Relaxed structures from a DFT study of ZrCp(NMe2)3 adsorbed on amorphous Si3N4 with 4.3 NH2 and 4.3 NH per nm²

They can include metastable forms and reference structures, such as a clean host or a free molecule. Learned potentials proposed many of the starting structures, and made any amorphous part.

A slab (C11H51N49Si31Zr), relaxed in r2SCAN+rVV10 with the first 39 atoms held:
143
Lattice="10.7284 0 0 0.5929 10.8538 0 0 0 33" pbc="T T F"
H 2.188 4.547 5
H 5.754 2.33 5.18
H 10.494 4.261 5.169
H 3.997 7.335 5.398
H 6.981 8.052 5.417
H 3.483 2.948 5.589
H 6.258 10.457 5.727
H 5.228 4.859 5.786
Si 1.007 4.577 5.898
H 1.956 8.568 6.009
H 10.335 1.802 6.179
N 3.734 6.919 6.282
Si 5.192 1.868 6.478
N 3.711 2.662 6.536
N 8.811 6.255 6.483
H 2.967 10.382 6.474
N 5.474 0.144 6.553
H 8.732 0.884 6.606
H 11.187 8.916 6.608
N 0.959 6.191 6.706
Si 7.428 7.49 6.714
N 8.138 0.096 6.828
Si 4.791 5.75 6.882
Si 2.231 7.385 6.867
N 10.335 8.554 7.019
N 1.193 3.546 7.276
Si 10.277 6.88 7.401
N 3.258 10.443 7.433
Si 10.619 2.415 7.501
N 6.178 6.616 7.522
Si 6.697 0.455 7.707
N 6.376 2.136 7.84
Si 2.889 3.427 7.774
Si 9.291 9.658 7.783
Si 8.696 4.95 7.914
N 7.897 8.588 7.904
N 9.094 3.269 7.985
N 3.942 4.813 8.137
N 2.371 7.853 8.543
Si 2.213 0.777 8.62
N 0.49 1.077 8.57
Si 3.514 9.247 8.622
Si 7.55 2.991 8.757
N 9.812 5.944 8.779
N 7.272 4.699 8.917
N 3.057 2.236 9.028
N 5.032 8.668 9.05
Si 6.726 8.966 9.138
Si 6.478 6.225 9.217
N 7.015 10.673 9.294
N 9.576 10.441 9.392
N 3.328 10.52 9.819
Si 10.516 0.096 9.939
Si 3.946 5.063 9.851
Si 1.926 7.033 10.119
N 7.137 7.597 10.122
N 8.076 2.151 10.179
N 5.056 6.26 10.226
Si 7.722 0.413 10.261
N 2.322 5.299 10.299
Si 10.009 5.667 10.441
H 5.568 3.61 10.566
Si 4.698 7.907 10.616
Si 3.611 2.39 10.691
N 10.56 4.029 10.745
N 0.841 9.517 10.748
N 4.583 3.759 10.756
N 11.083 6.947 10.834
Si 9.536 2.657 11.121
N 3.03 7.933 11.145
N 10.525 1.238 11.263
Si 4.205 10.586 11.3
Si 1.447 4.227 11.402
N 8.614 5.796 11.41
N 4.535 1.152 11.477
N 2.189 2.651 11.644
N 5.226 9.239 11.615
Si 7.888 7.34 11.659
Si 10.534 8.404 11.679
N 7.31 0.275 11.931
Si 2.07 9.222 11.913
H 8.491 5.07 12.101
N 8.945 8.547 12.07
H 8.157 10.158 12.243
Si 1.235 1.317 12.258
N 2.826 10.714 12.356
Si 5.918 1.073 12.511
H 5.52 8.981 12.549
H 5.545 3.382 12.637
N 8.93 2.995 12.724
H 6.029 6.348 12.715
H 7.167 3.06 12.851
N 6.649 7.132 12.886
N 1.492 4.95 12.963
H 1.159 5.901 13.037
N 0.934 8.619 13.024
N 6.202 2.73 13.073
H 8.769 2.106 13.191
H 9.633 3.466 13.283
N 0.691 1.755 13.849
H 1.207 4.39 13.754
H 7.007 7.063 13.828
H 1.076 7.978 13.787
H 7.141 9.302 13.928
H 3.164 2.9 13.954
H 7.364 4.843 14
N 5.66 0.375 14.165
H 10.724 1.107 14.203
H 4.562 5.12 14.16
H 3.537 0.517 14.256
H 4.74 9.728 14.283
H 8.262 10.552 14.444
H 1.417 1.829 14.549
C 7.239 10.194 14.55
C 4.938 10.75 14.626
H 8.929 5.08 14.772
C 3.6 3.255 14.878
C 4.356 4.447 14.98
C 7.859 4.909 14.965
Zr 5.963 2.536 15.443
H 7.485 5.81 15.483
H 7.059 9.922 15.589
H 4.932 10.735 15.721
N 7.637 3.726 15.766
C 3.538 2.671 16.163
H 8.379 1.151 16.278
C 4.779 4.592 16.316
H 3.036 1.751 16.426
H 5.39 5.39 16.71
N 6.408 1.272 17.04
C 4.282 3.488 17.05
H 9.362 3.97 16.961
C 7.77 0.762 17.1
C 8.268 3.928 17.059
H 8.401 10.52 17.059
H 7.952 4.887 17.504
H 8.01 3.139 17.759
H 8.26 1.063 18.038
C 5.648 0.718 18.137
H 4.608 1.039 18.107
H 4.441 3.311 18.102
H 6.249 10.47 18.113
H 6.069 1.014 19.111

A slab (C11H51N49Si31Zr), relaxed in r2SCAN+rVV10 with the first 39 atoms held:
143
Lattice="10.7284 0 0 0.5929 10.8538 0 0 0 33" pbc="T T F"
H 2.188 4.547 5
H 5.754 2.33 5.18
H 10.494 4.261 5.169
H 3.997 7.335 5.398
H 6.981 8.052 5.417
H 3.483 2.948 5.589
H 6.258 10.457 5.727
H 5.228 4.859 5.786
Si 1.007 4.577 5.898
H 1.956 8.568 6.009
H 10.335 1.802 6.179
N 3.734 6.919 6.282
Si 5.192 1.868 6.478
N 3.711 2.662 6.536
N 8.811 6.255 6.483
H 2.967 10.382 6.474
N 5.474 0.144 6.553
H 8.732 0.884 6.606
H 11.187 8.916 6.608
N 0.959 6.191 6.706
Si 7.428 7.49 6.714
N 8.138 0.096 6.828
Si 4.791 5.75 6.882
Si 2.231 7.385 6.867
N 10.335 8.554 7.019
N 1.193 3.546 7.276
Si 10.277 6.88 7.401
N 3.258 10.443 7.433
Si 10.619 2.415 7.501
N 6.178 6.616 7.522
Si 6.697 0.455 7.707
N 6.376 2.136 7.84
Si 2.889 3.427 7.774
Si 9.291 9.658 7.783
Si 8.696 4.95 7.914
N 7.897 8.588 7.904
N 9.094 3.269 7.985
N 3.942 4.813 8.137
N 2.371 7.853 8.543
Si 2.255 0.798 8.611
N 0.535 1.144 8.566
Si 3.473 9.262 8.637
Si 7.492 3.031 8.845
N 9.796 5.97 8.788
N 7.277 4.749 8.902
N 3.075 2.263 8.997
N 4.976 8.643 8.985
Si 6.625 8.932 9.01
Si 6.407 6.203 9.219
N 7.104 10.533 9.34
N 9.65 10.523 9.304
Si 3.915 5.082 9.822
N 3.395 10.565 9.808
Si 10.523 0.27 9.902
Si 2.001 7.071 10.111
N 4.994 6.275 10.224
N 6.936 7.642 10.15
N 2.3 5.34 10.28
Si 10.051 5.748 10.448
N 7.771 2.453 10.465
Si 8.436 10.307 10.491
Si 3.64 2.441 10.626
N 4.636 3.78 10.61
Si 4.781 7.948 10.622
N 0.956 9.681 10.617
N 10.525 4.109 10.81
N 0.412 7.042 10.756
N 3.079 8.022 11.133
N 4.72 1.249 11.233
N 10.455 1.353 11.28
Si 9.423 2.783 11.275
N 8.968 8.828 11.324
Si 4.324 10.707 11.271
Si 1.457 4.258 11.399
Si 10.643 8.551 11.408
Si 6.428 1.746 11.537
H 5.038 4.059 11.496
N 8.755 6.046 11.521
N 2.211 2.688 11.584
Si 7.892 7.495 11.571
N 5.216 9.291 11.684
Si 2.14 9.358 11.838
H 6.18 9.566 11.841
N 7.308 0.311 11.867
H 8.491 5.282 12.135
Si 1.242 1.401 12.243
N 2.907 10.834 12.323
H 7.998 10.724 12.769
N 6.213 2.746 12.91
N 8.99 3.259 12.888
N 0.865 8.774 12.872
N 1.564 4.953 12.97
N 6.964 7.443 13
H 6.819 3.524 13.121
H 1.169 5.871 13.11
H 6.156 8.034 13.126
H 5.3 2.811 13.328
H 9.82 3.552 13.395
H 8.53 2.558 13.458
H 1.016 8.056 13.565
H 1.349 4.338 13.744
N 0.766 1.836 13.845
H 7.439 7.333 13.893
H 9.835 10.112 14.124
H 4.223 0.258 14.233
H 10.664 1.37 14.192
H 9.288 6.212 14.384
H 4.484 8.694 14.359
H 1.504 1.693 14.524
H 7.306 1.109 14.58
H 9.979 7.809 14.7
C 9.508 10.494 15.084
C 9.498 6.953 15.173
C 4.564 0.221 15.277
C 7.917 0.614 15.323
C 4.873 8.714 15.388
H 5.234 1.061 15.457
H 7.25 5.536 15.553
H 5.353 7.748 15.579
N 5.801 9.817 15.586
H 3.668 0.364 15.904
H 10.221 6.481 15.86
N 8.288 7.362 15.86
H 4.008 8.794 16.065
C 10.038 10.102 16.339
C 7.597 6.188 16.372
Zr 7.615 9.281 16.4
H 10.816 9.369 16.494
C 7.828 0.822 16.719
H 8.26 5.58 17.008
H 6.731 6.472 16.972
H 7.146 1.494 17.221
C 9.368 10.832 17.349
H 5.052 9.788 18.224
N 6.925 8.862 18.296
H 9.54 10.755 18.413
H 8.735 7.883 18.726
C 5.722 9.325 18.949
C 7.829 8.23 19.233
H 5.186 8.494 19.433
H 7.365 7.353 19.708
H 5.939 10.065 19.735
H 8.135 8.913 20.042

A slab (H28N46Si31), relaxed in r2SCAN+rVV10 with the first 39 atoms held:
105
Lattice="10.7284 0 0 0.5929 10.8538 0 0 0 26" pbc="T T F"
H 2.188 4.547 5
H 5.754 2.33 5.18
H 10.494 4.261 5.169
H 3.997 7.335 5.398
H 6.981 8.052 5.417
H 3.483 2.948 5.589
H 6.258 10.457 5.727
H 5.228 4.859 5.786
Si 1.007 4.577 5.898
H 1.956 8.568 6.009
H 10.335 1.802 6.179
N 3.734 6.919 6.282
Si 5.192 1.868 6.478
N 3.711 2.662 6.536
N 8.811 6.255 6.483
H 2.967 10.382 6.474
N 5.474 0.144 6.553
H 8.732 0.884 6.606
H 11.187 8.916 6.608
N 0.959 6.191 6.706
Si 7.428 7.49 6.714
N 8.138 0.096 6.828
Si 4.791 5.75 6.882
Si 2.231 7.385 6.867
N 10.335 8.554 7.019
N 1.193 3.546 7.276
Si 10.277 6.88 7.401
N 3.258 10.443 7.433
Si 10.619 2.415 7.501
N 6.178 6.616 7.522
Si 6.697 0.455 7.707
N 6.376 2.136 7.84
Si 2.889 3.427 7.774
Si 9.291 9.658 7.783
Si 8.696 4.95 7.914
N 7.897 8.588 7.904
N 9.094 3.269 7.985
N 3.942 4.813 8.137
N 2.371 7.853 8.543
Si 2.222 0.779 8.616
N 0.504 1.092 8.579
Si 3.51 9.246 8.628
Si 7.526 3.004 8.779
N 9.817 5.943 8.785
N 7.283 4.709 8.922
N 3.061 2.242 9.01
N 5.032 8.674 9.066
Si 6.727 8.956 9.14
Si 6.476 6.22 9.231
N 7.047 10.66 9.292
N 9.626 10.443 9.372
Si 3.945 5.075 9.833
N 3.324 10.524 9.821
Si 10.552 0.121 9.952
Si 1.922 7.051 10.125
N 7.132 7.599 10.137
Si 7.78 0.373 10.23
N 8.03 2.146 10.227
N 2.314 5.32 10.286
N 5.054 6.26 10.252
Si 10.007 5.687 10.457
Si 3.607 2.418 10.647
N 4.635 3.732 10.617
Si 4.706 7.911 10.64
N 10.552 4.049 10.803
N 11.075 6.981 10.835
N 0.867 9.547 10.767
Si 9.522 2.678 11.192
N 3.033 7.947 11.153
N 10.526 1.259 11.287
Si 4.217 10.584 11.295
N 4.558 1.157 11.361
H 5.16 3.987 11.439
Si 1.469 4.239 11.408
N 8.618 5.83 11.436
N 2.204 2.652 11.621
N 5.238 9.248 11.631
Si 7.89 7.369 11.684
Si 10.544 8.44 11.684
N 7.349 0.227 11.908
Si 2.09 9.241 11.94
N 8.941 8.612 12.039
Si 6.072 1.28 12.066
H 8.5 5.116 12.143
H 8.198 10.064 12.226
Si 1.261 1.337 12.274
N 2.869 10.734 12.381
H 5.513 9.022 12.582
N 8.896 3.007 12.792
N 1.592 4.952 12.967
H 6.143 6.372 12.979
N 6.726 7.198 12.974
N 0.935 8.645 13.033
H 1.315 5.92 13.052
H 8.681 2.11 13.223
N 6.081 2.472 13.228
H 6.937 2.977 13.441
H 9.642 3.4 13.36
H 5.227 2.95 13.47
H 1.265 4.402 13.75
H 1.044 8.046 13.832
N 0.766 1.819 13.862
H 7.107 7.349 13.897
H 0.075 1.199 14.269
H 1.544 1.865 14.51
